Monoclinic Sr2ThLi2S5 from first principles

This crystal was built from Sr2ThCu2S5 (C2/m; itself a constructed crystal) by replacing Cu by Li.

Method
HSE06: hybrid DFT, gave the structure
r2SCAN: meta-GGA DFT, relaxed for itself
HISS+SOC: hybrid DFT, relaxed for itself

Computing times, on virtual CPUs of a shared AMD EPYC server
Method | k-points | One run
HSE06 | 6×6×3 | 1.7 min on 2 CPUs
r2SCAN | 6×6×3 | 63 s on 1 CPU
r2SCAN+D4 | 6×6×3 | 43 s on 1 CPU
HISS+SOC | 4×4×2 | 3.8 min on 4 CPUs
One run is the wall time to compute the 10-atom cell from scratch, at fixed geometry with those k-points, plus any analysis of its bands, orbitals and charges, which differs between methods. Semilocal runs correct the energies, forces and stresses of HISS+SOC for a coarse k-mesh, and a single run's time leaves them out.

An atom moved by 1.0 Å as the cell relaxed, so its bonds may not be those that it was built with. The formation energy's elemental references include the S8 molecule. HISS is a doubly range-separated hybrid on PBE, with exact exchange only at middle range.

Structure
The crystal is monoclinic (C2/m). Its primitive cell in JSON:
{"lattice_angstrom": [[6.7083, -2.0323, -0.4408], [6.7083, 2.0323, -0.4408], [-4.6186, 0.0, 8.7971]], "species": ["S", "S", "S", "S", "S", "Li", "Li", "Sr", "Sr", "Th"], "fractional": [[0.5, 0.5, 0.5], [0.1818, 0.1818, 0.3077], [0.8182, 0.8182, 0.6923], [0.3899, 0.3899, 0.0668], [0.6101, 0.6101, 0.9332], [0.367, 0.367, 0.5942], [0.633, 0.633, 0.4058], [0.1608, 0.1608, 0.7287], [0.8392, 0.8392, 0.2713], [0.0, 0.0, 0.0]]}

Stability
At 0 K, HSE06 finds no imaginary vibration at the zone centre.

Properties
Property | HSE06 | r2SCAN | HISS+SOC
Band gap (eV) | 2.46 | 1.99 | 2.78
Formation energy (eV/atom) | −2.034 | −2.147 | n/a
Volume per atom (Å³) | 23.16 | 23.31 | 23.08
Harmonic-mean electron mass (m_e) | n/a | 0.614 | 0.534

In HSE06 the gap is indirect.